Relaxed structures: Fm-3m BaF2(111) on R-3c Ga2O3(0001)

4 cells of BaF2(111) on 3 of Ga2O3(0001), with [1-10] along [10-10]; the film is strained by −0.8% and −0.8% in the plane and +0.8% along its normal. The learned potential PET-MAD placed the film on the substrate, for up to three pairs of terminations. DFT then relaxed up to 6 Å on each side of the interface, with the rest of the substrate held and the rest of the film rigid, and the same atoms of each slab alone.

The interface (24 Ba, 48 F, 48 Ga and 72 O atoms), relaxed in r2SCAN+rVV10:
192
Lattice="0 8.6351 0 -7.4782 -4.3175 0 0 0 51.2" pbc="T T F"
Ga -2.493 -1.439 6.776
Ga -4.986 2.878 6.776
Ga 0 2.878 6.776
O -5.712 -1.377 6.91
O -3.431 0.06 6.911
O -5.817 1.317 6.912
O -0.831 1.317 6.912
O -3.219 2.94 6.91
O -5.924 4.377 6.911
O -0.939 4.377 6.911
O -3.324 5.635 6.912
O -0.726 7.258 6.91
Ga -4.987 -2.879 7.8
Ga -2.494 1.438 7.8
Ga -0.001 5.756 7.8
Ga -4.986 0 8.153
Ga -0.001 0 8.153
Ga -2.493 4.318 8.153
O -4.22 -1.541 9.15
O -6.703 0.106 9.15
O -1.718 0.107 9.15
O -6.713 2.776 9.15
O -1.727 2.776 9.15
O -4.21 4.424 9.15
O -6.526 -2.884 9.151
O -4.033 1.434 9.151
O -1.54 5.751 9.151
Ga -2.494 -1.439 10.007
Ga -4.986 2.879 10.007
Ga -0.001 2.879 10.007
Ga -4.986 -2.878 10.569
Ga -2.493 1.44 10.569
Ga 0 5.757 10.569
O -5.966 -1.439 11.4
O -3.249 -0.129 11.4
O -5.742 1.568 11.4
O -0.756 1.568 11.4
O -3.473 2.878 11.4
O -5.742 4.188 11.4
O -0.756 4.188 11.4
O -3.249 5.886 11.4
O -0.98 7.196 11.4
Ga -4.986 0 12.225
Ga 0 0 12.225
Ga -2.493 4.318 12.225
Ga -2.493 -1.439 12.813
Ga -4.986 2.878 12.813
Ga 0 2.878 12.813
O -6.722 -3.008 13.637
O -4.229 -1.31 13.637
O -6.498 0 13.637
O -1.513 0 13.637
O -4.229 1.31 13.637
O -6.722 3.008 13.637
O -1.736 3.008 13.637
O -4.005 4.318 13.637
O -1.736 5.628 13.637
Ga -4.986 -2.878 14.461
Ga -2.493 1.439 14.461
Ga 0 5.757 14.461
Ga -4.986 0 15.05
Ga 0 0 15.05
Ga -2.493 4.318 15.05
O -5.742 -1.568 15.874
O -3.249 0.129 15.874
O -5.966 1.439 15.874
O -0.98 1.439 15.874
O -3.249 2.749 15.874
O -5.742 4.447 15.874
O -0.756 4.447 15.874
O -3.473 5.757 15.874
O -0.756 7.067 15.874
Ga -2.493 -1.439 16.698
Ga -4.986 2.878 16.698
Ga 0 2.878 16.698
Ga -4.986 -2.878 17.287
Ga -2.493 1.439 17.287
Ga 0 5.757 17.287
O -6.72 -2.752 18.112
O -4.014 -1.422 18.115
O -6.702 -0.131 18.115
O -1.736 -0.127 18.112
O -4.24 1.551 18.115
O -6.501 2.877 18.112
O -1.508 2.88 18.082
O -4.231 4.183 18.082
O -1.74 5.89 18.082
Ga 0 0 18.925
Ga -2.493 4.317 18.874
Ga -4.985 -0.001 18.986
Ga -7.464 -1.444 19.505
Ga -2.495 -1.426 19.505
Ga -4.995 2.868 19.505
O -0.773 1.33 20.348
O -3.263 2.965 20.29
O -5.939 4.321 20.348
O -0.936 4.326 20.29
O -3.278 5.661 20.29
O -0.764 7.3 20.348
O -5.744 -1.327 20.416
O -3.457 0.006 20.416
O -5.755 1.32 20.417
Ga -4.964 -2.855 21.333
Ga -7.467 1.408 21.334
Ga -2.524 1.444 21.333
Ga -2.492 4.317 21.576
Ga 0.001 8.634 21.65
Ga -4.986 -0.002 21.839
O -1.836 2.822 22.486
O -4.115 4.496 22.487
O -1.527 5.634 22.486
O -6.509 -2.99 22.627
O -1.634 0.174 22.627
O -6.811 2.814 22.627
O -4.164 -1.491 22.696
O -6.685 0.032 22.698
O -4.106 1.454 22.697
Ga -0.086 2.763 22.855
Ga -5.039 3.008 22.854
Ga -2.351 7.178 22.856
F -0.614 2.409 24.694
F -5.075 3.638 24.695
F -1.788 6.894 24.696
F -4.978 -0.012 25.392
Ba -7.46 0.409 25.582
Ba -3.377 1.932 25.574
Ba -7.475 4.311 25.576
Ba -4.11 6.259 25.569
F -2.487 4.31 26.393
F -6.383 -2.243 26.625
F -2.336 -0.088 26.631
F -6.221 2.323 26.625
F -3.663 2.14 28.212
F -0.018 4.38 28.214
F -3.781 6.414 28.206
F -7.469 4.311 28.295
Ba -6.255 -2.148 29.212
Ba -2.486 -0.041 29.212
Ba -6.195 2.171 29.213
Ba -2.487 4.312 29.172
F -4.979 -0.006 30.112
F -1.24 2.153 30.112
F -4.979 4.312 30.112
F -1.24 6.471 30.112
F -6.225 -2.163 31.879
F -2.486 -0.005 31.879
F -6.225 2.154 31.879
F -2.486 4.313 31.879
Ba -4.978 -0.005 32.787
Ba -1.239 2.154 32.787
Ba -4.978 4.312 32.787
Ba -1.239 6.471 32.787
F -7.472 -0.006 33.693
F -3.733 2.153 33.693
F -7.472 4.312 33.693
F -3.733 6.47 33.693
F -4.978 -0.005 35.461
F -1.239 2.154 35.461
F -4.978 4.313 35.461
F -1.239 6.472 35.461
Ba -7.471 -0.005 36.368
Ba -3.732 2.154 36.368
Ba -7.471 4.312 36.368
Ba -3.732 6.471 36.368
F -6.225 -2.165 37.274
F -2.486 -0.006 37.274
F -6.225 2.153 37.274
F -2.486 4.312 37.274
F -7.471 -0.005 39.042
F -3.732 2.154 39.042
F -7.471 4.313 39.042
F -3.732 6.472 39.042
Ba -6.229 -2.164 39.96
Ba -2.49 -0.006 39.96
Ba -6.229 2.153 39.96
Ba -2.49 4.312 39.96
F -4.978 -0.004 40.885
F -1.239 2.155 40.885
F -4.978 4.314 40.885
F -1.239 6.472 40.885
F -6.226 -2.165 42.613
F -2.487 -0.007 42.613
F -6.226 2.152 42.613
F -2.487 4.311 42.613
Ba -4.981 -0.008 43.538
Ba -1.242 2.151 43.538
Ba -4.981 4.309 43.538
Ba -1.242 6.468 43.538
F -7.472 -0.005 44.386
F -3.733 2.154 44.386
F -7.472 4.313 44.386
F -3.733 6.472 44.386

The strained slab of Fm-3m BaF2(111) alone (24 Ba and 48 F atoms), relaxed in r2SCAN+rVV10:
72
Lattice="0 8.6351 0 -7.4782 -4.3175 0 0 0 33.6" pbc="T T F"
F -4.976 -0.009 6.99
F -1.236 2.147 6.993
F -4.98 4.309 6.992
F -1.235 6.47 6.993
Ba -7.471 -0.007 7.84
Ba -3.731 2.148 7.841
Ba -7.472 4.309 7.839
Ba -3.735 6.466 7.841
F -6.224 -2.165 8.766
F -2.485 -0.009 8.767
F -6.222 2.149 8.767
F -2.484 4.309 8.765
F -7.47 -0.004 10.493
F -3.729 2.153 10.493
F -7.47 4.312 10.492
F -3.731 6.47 10.493
Ba -6.224 -2.165 11.419
Ba -2.485 -0.007 11.419
Ba -6.223 2.153 11.419
Ba -2.485 4.311 11.42
F -4.976 -0.005 12.337
F -1.237 2.154 12.337
F -4.976 4.312 12.337
F -1.237 6.471 12.337
F -6.222 -2.163 14.104
F -2.483 -0.004 14.104
F -6.222 2.155 14.104
F -2.483 4.313 14.104
Ba -4.976 -0.005 15.011
Ba -1.237 2.154 15.011
Ba -4.976 4.313 15.011
Ba -1.237 6.472 15.011
F -7.469 -0.005 15.918
F -3.73 2.154 15.918
F -7.469 4.312 15.918
F -3.73 6.471 15.918
F -4.976 -0.004 17.685
F -1.237 2.155 17.685
F -4.976 4.313 17.685
F -1.237 6.472 17.685
Ba -7.469 -0.005 18.592
Ba -3.73 2.154 18.592
Ba -7.469 4.313 18.592
Ba -3.73 6.472 18.592
F -6.223 -2.164 19.499
F -2.484 -0.005 19.499
F -6.223 2.154 19.499
F -2.484 4.312 19.499
F -7.468 -0.004 21.266
F -3.729 2.155 21.266
F -7.468 4.313 21.266
F -3.729 6.472 21.266
Ba -6.226 -2.164 22.185
Ba -2.487 -0.005 22.185
Ba -6.226 2.154 22.185
Ba -2.487 4.313 22.185
F -4.976 -0.004 23.11
F -1.237 2.155 23.11
F -4.976 4.314 23.11
F -1.237 6.473 23.11
F -6.224 -2.165 24.837
F -2.485 -0.006 24.837
F -6.224 2.153 24.837
F -2.485 4.311 24.837
Ba -4.978 -0.008 25.763
Ba -1.239 2.151 25.763
Ba -4.978 4.31 25.763
Ba -1.239 6.469 25.763
F -7.469 -0.004 26.61
F -3.73 2.155 26.61
F -7.469 4.314 26.61
F -3.73 6.472 26.61
